Relaxed surfaces of Mg3Li2W5N10 (Cmcm)

Miller indices refer to the conventional cell with roughly a = 14.6 Å, b = 5.0 Å, c = 10.5 Å. A slab's termination, or an adsorbate's site, needn't be the most stable one. Unless it was free, the lattice is the bulk crystal's, which may come from another functional.

A (101) slab (8 Li, 12 Mg, 40 N and 20 W atoms), relaxed in r2SCAN:
80
Lattice="5.0339 0 0 0 17.9545 0 0 0 23.2674" pbc="T T F"
Mg 4.996 2.674 7.455
N 3.215 9.547 7.48
N 4.268 0.828 7.618
N 3.44 6.256 7.991
N 4.111 15.275 7.959
W 4.139 7.943 8.098
W 3.408 16.937 8.125
Li 4.901 13.089 8.224
N 1.679 2.257 8.433
Li 2.614 4.275 8.406
N 0.82 11.258 8.478
N 0.842 7.56 8.741
W 1.649 9.504 8.65
W 0.903 0.361 8.778
N 1.679 16.451 8.755
Mg 2.57 14.359 9.095
N 4.224 3.466 9.233
Mg 5 5.463 9.158
N 3.378 12.447 9.323
W 3.332 1.529 9.489
W 4.197 10.556 9.482
N 3.324 8.554 9.752
N 4.227 17.51 9.787
Mg 2.434 6.63 9.94
Mg 0.074 15.544 9.933
N 1.647 4.686 10.159
N 0.89 13.651 10.151
W 0.834 2.75 10.348
W 1.697 11.721 10.317
N 0.846 9.798 10.52
N 1.652 0.836 10.55
Li 5.023 7.872 10.897
Li 2.554 16.759 10.944
N 4.169 5.809 11.044
N 3.409 14.78 11.042
W 3.336 3.894 11.182
W 4.246 12.866 11.195
N 4.183 1.981 11.361
N 3.378 10.949 11.356
Mg 2.5 8.99 11.608
Mg 5.017 17.942 11.66
N 1.666 6.996 11.906
N 0.861 15.983 11.911
W 0.819 5.083 12.085
W 1.729 14.065 12.072
N 1.653 3.168 12.224
N 0.892 12.152 12.225
Li 0.037 10.173 12.324
Li 2.506 1.105 12.371
N 4.169 8.141 12.717
N 3.363 17.134 12.748
W 3.351 6.227 12.919
W 4.214 15.211 12.95
N 4.164 4.292 13.108
N 3.407 13.281 13.116
Mg 4.951 2.347 13.328
Mg 2.591 11.388 13.334
N 0.807 0.423 13.516
N 1.71 9.422 13.48
W 0.815 7.448 13.779
W 1.68 16.375 13.785
N 0.861 14.485 13.944
N 1.707 5.512 14.034
Mg 2.483 3.515 14.109
Mg 0.054 12.572 14.173
N 3.359 1.418 14.526
W 3.42 8.617 14.489
N 4.196 10.481 14.512
W 4.166 17.428 14.617
N 4.196 6.72 14.835
N 3.337 15.673 14.79
Li 0.097 4.702 14.862
Li 2.384 13.843 15.043
W 0.891 9.995 15.143
W 1.622 1.034 15.169
N 0.923 2.721 15.276
N 1.594 11.657 15.309
N 1.751 8.149 15.649
Mg 2.479 6.303 15.813
N 0.698 17.385 15.787

A (101) slab with H added as an adsorbate (1 H, 8 Li, 12 Mg, 40 N and 20 W atoms), relaxed in r2SCAN with the first 49 atoms held:
81
Lattice="5.0339 0 0 0 17.9545 0 0 0 23.2674" pbc="T T F"
Mg 4.996 2.674 6.205
N 3.215 9.547 6.23
N 4.268 0.828 6.368
N 3.44 6.256 6.741
N 4.111 15.275 6.709
W 4.139 7.943 6.848
W 3.408 16.937 6.875
Li 4.901 13.089 6.974
N 1.679 2.257 7.183
Li 2.614 4.275 7.156
N 0.82 11.258 7.228
W 1.649 9.504 7.4
W 0.903 0.361 7.528
N 0.842 7.56 7.491
N 1.679 16.451 7.505
Mg 2.57 14.359 7.845
Mg 5 5.463 7.908
N 4.224 3.466 7.983
N 3.378 12.447 8.073
W 3.332 1.529 8.239
W 4.197 10.556 8.232
N 3.324 8.554 8.502
N 4.227 17.51 8.537
Mg 2.434 6.63 8.69
Mg 0.074 15.544 8.683
N 1.647 4.686 8.909
N 0.89 13.651 8.901
W 0.834 2.75 9.098
W 1.697 11.721 9.067
N 1.652 0.836 9.3
N 0.846 9.798 9.27
Li 5.023 7.872 9.647
Li 2.554 16.759 9.694
N 4.169 5.809 9.794
N 3.409 14.78 9.792
W 3.336 3.894 9.932
W 4.246 12.866 9.945
N 4.183 1.981 10.111
N 3.378 10.949 10.106
Mg 2.5 8.99 10.358
Mg 5.017 17.942 10.41
N 1.666 6.996 10.656
N 0.861 15.983 10.661
W 0.819 5.083 10.835
W 1.729 14.065 10.822
N 1.653 3.168 10.974
N 0.892 12.152 10.975
Li 2.506 1.105 11.121
Li 0.037 10.173 11.074
N 4.17 8.142 11.468
N 3.369 17.123 11.491
W 3.353 6.23 11.668
W 4.222 15.198 11.698
N 4.168 4.298 11.86
N 3.408 13.283 11.865
Mg 4.968 2.364 12.079
Mg 2.593 11.385 12.078
N 1.712 9.421 12.231
N 0.792 0.412 12.301
W 0.816 7.45 12.529
W 1.694 16.388 12.536
N 0.865 14.484 12.696
N 1.708 5.514 12.783
Mg 2.488 3.528 12.859
Mg 0.063 12.568 12.918
N 3.367 1.486 13.232
W 3.422 8.619 13.241
N 4.198 10.483 13.26
W 4.103 17.493 13.311
Li 0.101 4.717 13.621
N 4.197 6.722 13.585
N 3.339 15.706 13.556
Li 2.405 13.846 13.743
W 1.672 1.039 13.895
W 0.893 9.996 13.893
N 0.961 2.713 14.062
N 1.6 11.657 14.06
N 1.753 8.149 14.4
N 0.777 17.142 14.434
Mg 2.481 6.304 14.564
H 0.849 16.562 15.259

A (101) slab with H added as an adsorbate (1 H, 8 Li, 12 Mg, 40 N and 20 W atoms), relaxed in r2SCAN with the first 49 atoms held:
81
Lattice="5.0339 0 0 0 17.9545 0 0 0 23.2674" pbc="T T F"
Mg 4.996 2.674 6.205
N 3.215 9.547 6.23
N 4.268 0.828 6.368
N 3.44 6.256 6.741
N 4.111 15.275 6.709
W 4.139 7.943 6.848
W 3.408 16.937 6.875
Li 4.901 13.089 6.974
N 1.679 2.257 7.183
Li 2.614 4.275 7.156
N 0.82 11.258 7.228
W 1.649 9.504 7.4
W 0.903 0.361 7.528
N 0.842 7.56 7.491
N 1.679 16.451 7.505
Mg 2.57 14.359 7.845
Mg 5 5.463 7.908
N 4.224 3.466 7.983
N 3.378 12.447 8.073
W 3.332 1.529 8.239
W 4.197 10.556 8.232
N 3.324 8.554 8.502
N 4.227 17.51 8.537
Mg 2.434 6.63 8.69
Mg 0.074 15.544 8.683
N 1.647 4.686 8.909
N 0.89 13.651 8.901
W 0.834 2.75 9.098
W 1.697 11.721 9.067
N 1.652 0.836 9.3
N 0.846 9.798 9.27
Li 5.023 7.872 9.647
Li 2.554 16.759 9.694
N 4.169 5.809 9.794
N 3.409 14.78 9.792
W 3.336 3.894 9.932
W 4.246 12.866 9.945
N 4.183 1.981 10.111
N 3.378 10.949 10.106
Mg 2.5 8.99 10.358
Mg 5.017 17.942 10.41
N 1.666 6.996 10.656
N 0.861 15.983 10.661
W 0.819 5.083 10.835
W 1.729 14.065 10.822
N 1.653 3.168 10.974
N 0.892 12.152 10.975
Li 2.506 1.105 11.121
Li 0.037 10.173 11.074
N 4.182 8.14 11.481
N 3.362 17.132 11.499
W 3.353 6.235 11.677
W 4.212 15.208 11.701
N 4.162 4.29 11.859
N 3.401 13.28 11.863
Mg 4.949 2.348 12.079
Mg 2.572 11.369 12.086
N 0.807 0.421 12.266
N 1.712 9.4 12.255
W 0.832 7.441 12.526
W 1.677 16.372 12.534
N 0.858 14.479 12.694
N 1.714 5.509 12.796
Mg 2.482 3.518 12.857
Mg 0.051 12.546 12.905
N 4.224 10.504 13.083
N 3.359 1.411 13.28
W 3.452 8.618 13.275
W 4.167 17.423 13.368
N 3.336 15.671 13.542
Li 0.095 4.709 13.605
N 4.211 6.681 13.577
Li 2.377 13.839 13.797
W 1.62 1.036 13.92
W 0.804 9.947 13.917
N 0.921 2.721 14.026
N 1.555 11.6 14.087
N 1.774 8.143 14.392
N 0.698 17.388 14.542
Mg 2.493 6.302 14.563
H 4.469 8.909 14.84

A (101) slab with Cl added as an adsorbate (1 Cl, 8 Li, 12 Mg, 40 N and 20 W atoms), relaxed in r2SCAN with the first 49 atoms held:
81
Lattice="5.0339 0 0 0 17.9545 0 0 0 23.2674" pbc="T T F"
Mg 4.996 2.674 6.205
N 3.215 9.547 6.23
N 4.268 0.828 6.368
N 3.44 6.256 6.741
N 4.111 15.275 6.709
W 4.139 7.943 6.848
W 3.408 16.937 6.875
Li 4.901 13.089 6.974
N 1.679 2.257 7.183
Li 2.614 4.275 7.156
N 0.82 11.258 7.228
W 1.649 9.504 7.4
W 0.903 0.361 7.528
N 0.842 7.56 7.491
N 1.679 16.451 7.505
Mg 2.57 14.359 7.845
Mg 5 5.463 7.908
N 4.224 3.466 7.983
N 3.378 12.447 8.073
W 3.332 1.529 8.239
W 4.197 10.556 8.232
N 3.324 8.554 8.502
N 4.227 17.51 8.537
Mg 2.434 6.63 8.69
Mg 0.074 15.544 8.683
N 1.647 4.686 8.909
N 0.89 13.651 8.901
W 0.834 2.75 9.098
W 1.697 11.721 9.067
N 1.652 0.836 9.3
N 0.846 9.798 9.27
Li 5.023 7.872 9.647
Li 2.554 16.759 9.694
N 4.169 5.809 9.794
N 3.409 14.78 9.792
W 3.336 3.894 9.932
W 4.246 12.866 9.945
N 4.183 1.981 10.111
N 3.378 10.949 10.106
Mg 2.5 8.99 10.358
Mg 5.017 17.942 10.41
N 1.666 6.996 10.656
N 0.861 15.983 10.661
W 0.819 5.083 10.835
W 1.729 14.065 10.822
N 1.653 3.168 10.974
N 0.892 12.152 10.975
Li 2.506 1.105 11.121
Li 0.037 10.173 11.074
N 4.166 8.159 11.452
N 3.363 17.124 11.495
W 3.346 6.23 11.665
W 4.211 15.208 11.698
N 4.16 4.298 11.854
N 3.407 13.279 11.865
Mg 4.958 2.352 12.077
Mg 2.595 11.392 12.081
N 1.709 9.436 12.226
N 0.814 0.398 12.254
W 0.815 7.457 12.517
W 1.675 16.364 12.527
N 0.86 14.481 12.694
N 1.678 5.527 12.763
Mg 0.054 12.572 12.923
Mg 2.516 3.574 13.01
W 3.423 8.611 13.228
N 3.361 1.379 13.28
N 4.202 10.488 13.273
W 4.184 17.415 13.364
N 4.191 6.775 13.535
N 3.342 15.671 13.541
Li 0.035 4.643 13.768
Li 2.388 13.844 13.798
W 1.622 1.021 13.916
W 0.897 9.996 13.886
N 0.889 2.662 13.967
N 1.606 11.655 14.05
N 1.767 8.155 14.376
N 0.717 17.342 14.516
Mg 2.518 6.262 14.612
Cl 3.318 4.29 15.492

A (101) slab (8 Li, 12 Mg, 40 N and 20 W atoms), relaxed in HSE06+D4 with the first 49 atoms held:
80
Lattice="5.0339 0 0 0 17.9545 0 0 0 23.2674" pbc="T T F"
Mg 4.996 2.674 6.205
N 3.215 9.547 6.23
N 4.268 0.828 6.368
N 3.44 6.256 6.741
N 4.111 15.275 6.709
W 4.139 7.943 6.848
W 3.408 16.937 6.875
Li 4.901 13.089 6.974
N 1.679 2.257 7.183
Li 2.614 4.275 7.156
N 0.82 11.258 7.228
W 1.649 9.504 7.4
W 0.903 0.361 7.528
N 0.842 7.56 7.491
N 1.679 16.451 7.505
Mg 2.57 14.359 7.845
Mg 5 5.463 7.908
N 4.224 3.466 7.983
N 3.378 12.447 8.073
W 3.332 1.529 8.239
W 4.197 10.556 8.232
N 3.324 8.554 8.502
N 4.227 17.51 8.537
Mg 2.434 6.63 8.69
Mg 0.074 15.544 8.683
N 1.647 4.686 8.909
N 0.89 13.651 8.901
W 0.834 2.75 9.098
W 1.697 11.721 9.067
N 1.652 0.836 9.3
N 0.846 9.798 9.27
Li 5.023 7.872 9.647
Li 2.554 16.759 9.694
N 4.169 5.809 9.794
N 3.409 14.78 9.792
W 3.336 3.894 9.932
W 4.246 12.866 9.945
N 4.183 1.981 10.111
N 3.378 10.949 10.106
Mg 2.5 8.99 10.358
Mg 5.017 17.942 10.41
N 1.666 6.996 10.656
N 0.861 15.983 10.661
W 0.819 5.083 10.835
W 1.729 14.065 10.822
N 1.653 3.168 10.974
N 0.892 12.152 10.975
Li 2.506 1.105 11.121
Li 0.037 10.173 11.074
N 4.164 8.126 11.443
N 3.365 17.125 11.466
W 3.347 6.223 11.647
W 4.217 15.214 11.676
N 4.162 4.298 11.842
N 3.411 13.29 11.851
Mg 4.951 2.346 12.047
Mg 2.597 11.393 12.053
N 0.804 0.423 12.222
N 1.708 9.413 12.195
W 0.811 7.446 12.498
W 1.684 16.389 12.511
N 0.865 14.496 12.669
Mg 2.489 3.502 12.829
N 1.703 5.513 12.759
Mg 0.064 12.587 12.893
N 3.355 1.419 13.226
W 3.418 8.605 13.19
N 4.193 10.463 13.229
W 4.158 17.44 13.309
N 4.19 6.729 13.549
N 3.342 15.686 13.495
Li 0.111 4.674 13.562
Li 2.404 13.885 13.726
W 0.885 9.987 13.835
W 1.624 1.02 13.863
N 0.929 2.7 13.984
N 1.593 11.629 14.015
N 1.747 8.154 14.35
Mg 2.47 6.312 14.509
N 0.711 17.362 14.454

A (101) slab with H added as an adsorbate (1 H, 8 Li, 12 Mg, 40 N and 20 W atoms), relaxed in HSE06+D4 with the first 49 atoms held:
81
Lattice="5.0339 0 0 0 17.9545 0 0 0 23.2674" pbc="T T F"
Mg 4.996 2.674 6.205
N 3.215 9.547 6.23
N 4.268 0.828 6.368
N 3.44 6.256 6.741
N 4.111 15.275 6.709
W 4.139 7.943 6.848
W 3.408 16.937 6.875
Li 4.901 13.089 6.974
N 1.679 2.257 7.183
Li 2.614 4.275 7.156
N 0.82 11.258 7.228
W 1.649 9.504 7.4
W 0.903 0.361 7.528
N 0.842 7.56 7.491
N 1.679 16.451 7.505
Mg 2.57 14.359 7.845
Mg 5 5.463 7.908
N 4.224 3.466 7.983
N 3.378 12.447 8.073
W 3.332 1.529 8.239
W 4.197 10.556 8.232
N 3.324 8.554 8.502
N 4.227 17.51 8.537
Mg 2.434 6.63 8.69
Mg 0.074 15.544 8.683
N 1.647 4.686 8.909
N 0.89 13.651 8.901
W 0.834 2.75 9.098
W 1.697 11.721 9.067
N 1.652 0.836 9.3
N 0.846 9.798 9.27
Li 5.023 7.872 9.647
Li 2.554 16.759 9.694
N 4.169 5.809 9.794
N 3.409 14.78 9.792
W 3.336 3.894 9.932
W 4.246 12.866 9.945
N 4.183 1.981 10.111
N 3.378 10.949 10.106
Mg 2.5 8.99 10.358
Mg 5.017 17.942 10.41
N 1.666 6.996 10.656
N 0.861 15.983 10.661
W 0.819 5.083 10.835
W 1.729 14.065 10.822
N 1.653 3.168 10.974
N 0.892 12.152 10.975
Li 2.506 1.105 11.121
Li 0.037 10.173 11.074
N 4.165 8.127 11.444
N 3.373 17.114 11.463
W 3.348 6.226 11.646
W 4.225 15.197 11.673
N 4.166 4.303 11.845
N 3.412 13.291 11.852
Mg 4.966 2.368 12.046
Mg 2.598 11.388 12.044
N 1.71 9.41 12.196
N 0.796 0.409 12.262
W 0.813 7.446 12.498
W 1.698 16.395 12.505
N 0.87 14.495 12.675
Mg 2.491 3.525 12.828
N 1.704 5.516 12.76
Mg 0.074 12.579 12.885
N 3.365 1.48 13.198
W 3.42 8.606 13.192
N 4.195 10.464 13.23
W 4.1 17.499 13.262
N 3.341 15.722 13.517
Li 0.107 4.707 13.57
N 4.191 6.729 13.551
Li 2.428 13.881 13.678
W 1.668 1.033 13.838
W 0.888 9.985 13.836
N 0.963 2.696 14.017
N 1.598 11.627 14.017
N 1.748 8.153 14.353
N 0.775 17.146 14.379
Mg 2.473 6.313 14.514
H 0.846 16.571 15.205

A (101) slab with H added as an adsorbate (1 H, 8 Li, 12 Mg, 40 N and 20 W atoms), relaxed in HSE06+D4 with the first 49 atoms held:
81
Lattice="5.0339 0 0 0 17.9545 0 0 0 23.2674" pbc="T T F"
Mg 4.996 2.674 6.205
N 3.215 9.547 6.23
N 4.268 0.828 6.368
N 3.44 6.256 6.741
N 4.111 15.275 6.709
W 4.139 7.943 6.848
W 3.408 16.937 6.875
Li 4.901 13.089 6.974
N 1.679 2.257 7.183
Li 2.614 4.275 7.156
N 0.82 11.258 7.228
W 1.649 9.504 7.4
W 0.903 0.361 7.528
N 0.842 7.56 7.491
N 1.679 16.451 7.505
Mg 2.57 14.359 7.845
Mg 5 5.463 7.908
N 4.224 3.466 7.983
N 3.378 12.447 8.073
W 3.332 1.529 8.239
W 4.197 10.556 8.232
N 3.324 8.554 8.502
N 4.227 17.51 8.537
Mg 2.434 6.63 8.69
Mg 0.074 15.544 8.683
N 1.647 4.686 8.909
N 0.89 13.651 8.901
W 0.834 2.75 9.098
W 1.697 11.721 9.067
N 1.652 0.836 9.3
N 0.846 9.798 9.27
Li 5.023 7.872 9.647
Li 2.554 16.759 9.694
N 4.169 5.809 9.794
N 3.409 14.78 9.792
W 3.336 3.894 9.932
W 4.246 12.866 9.945
N 4.183 1.981 10.111
N 3.378 10.949 10.106
Mg 2.5 8.99 10.358
Mg 5.017 17.942 10.41
N 1.666 6.996 10.656
N 0.861 15.983 10.661
W 0.819 5.083 10.835
W 1.729 14.065 10.822
N 1.653 3.168 10.974
N 0.892 12.152 10.975
Li 2.506 1.105 11.121
Li 0.037 10.173 11.074
N 4.182 8.126 11.452
N 3.363 17.123 11.468
W 3.35 6.234 11.656
W 4.213 15.212 11.679
N 4.16 4.296 11.842
N 3.405 13.29 11.845
Mg 4.948 2.353 12.051
Mg 2.575 11.367 12.064
N 0.801 0.421 12.224
N 1.709 9.392 12.22
W 0.83 7.439 12.495
W 1.68 16.386 12.511
N 0.862 14.49 12.665
Mg 2.482 3.516 12.829
N 1.711 5.511 12.772
Mg 0.056 12.549 12.882
N 4.222 10.489 13.041
N 3.353 1.409 13.235
W 3.451 8.611 13.224
W 4.159 17.435 13.312
N 4.208 6.685 13.538
N 3.34 15.682 13.496
Li 0.097 4.713 13.554
Li 2.393 13.876 13.735
W 1.619 1.024 13.866
W 0.798 9.937 13.864
N 0.925 2.701 13.986
N 1.546 11.576 14.043
N 1.768 8.145 14.344
Mg 2.49 6.316 14.512
N 0.708 17.367 14.461
H 4.465 8.882 14.784

A (101) slab with Cl added as an adsorbate (1 Cl, 8 Li, 12 Mg, 40 N and 20 W atoms), relaxed in HSE06+D4 with the first 49 atoms held:
81
Lattice="5.0339 0 0 0 17.9545 0 0 0 23.2674" pbc="T T F"
Mg 4.996 2.674 6.205
N 3.215 9.547 6.23
N 4.268 0.828 6.368
N 3.44 6.256 6.741
N 4.111 15.275 6.709
W 4.139 7.943 6.848
W 3.408 16.937 6.875
Li 4.901 13.089 6.974
N 1.679 2.257 7.183
Li 2.614 4.275 7.156
N 0.82 11.258 7.228
W 1.649 9.504 7.4
W 0.903 0.361 7.528
N 0.842 7.56 7.491
N 1.679 16.451 7.505
Mg 2.57 14.359 7.845
Mg 5 5.463 7.908
N 4.224 3.466 7.983
N 3.378 12.447 8.073
W 3.332 1.529 8.239
W 4.197 10.556 8.232
N 3.324 8.554 8.502
N 4.227 17.51 8.537
Mg 2.434 6.63 8.69
Mg 0.074 15.544 8.683
N 1.647 4.686 8.909
N 0.89 13.651 8.901
W 0.834 2.75 9.098
W 1.697 11.721 9.067
N 1.652 0.836 9.3
N 0.846 9.798 9.27
Li 5.023 7.872 9.647
Li 2.554 16.759 9.694
N 4.169 5.809 9.794
N 3.409 14.78 9.792
W 3.336 3.894 9.932
W 4.246 12.866 9.945
N 4.183 1.981 10.111
N 3.378 10.949 10.106
Mg 2.5 8.99 10.358
Mg 5.017 17.942 10.41
N 1.666 6.996 10.656
N 0.861 15.983 10.661
W 0.819 5.083 10.835
W 1.729 14.065 10.822
N 1.653 3.168 10.974
N 0.892 12.152 10.975
Li 2.506 1.105 11.121
Li 0.037 10.173 11.074
N 4.16 8.145 11.427
N 3.366 17.118 11.462
W 3.341 6.224 11.643
W 4.212 15.215 11.676
N 4.16 4.305 11.835
N 3.412 13.289 11.85
Mg 4.955 2.351 12.049
Mg 2.603 11.395 12.052
N 0.808 0.398 12.214
N 1.704 9.427 12.19
W 0.811 7.454 12.487
W 1.678 16.382 12.504
N 1.673 5.528 12.736
N 0.865 14.495 12.666
Mg 0.065 12.585 12.894
Mg 2.516 3.559 12.97
N 3.352 1.385 13.226
W 3.422 8.595 13.18
N 4.201 10.465 13.24
W 4.171 17.434 13.304
N 4.184 6.785 13.498
N 3.35 15.682 13.492
Li 0.044 4.606 13.711
Li 2.413 13.889 13.726
W 0.895 9.982 13.832
W 1.623 1.008 13.865
N 0.892 2.642 13.928
N 1.602 11.625 14.005
N 1.763 8.155 14.327
N 0.72 17.326 14.437
Mg 2.506 6.251 14.555
Cl 3.335 4.29 15.417
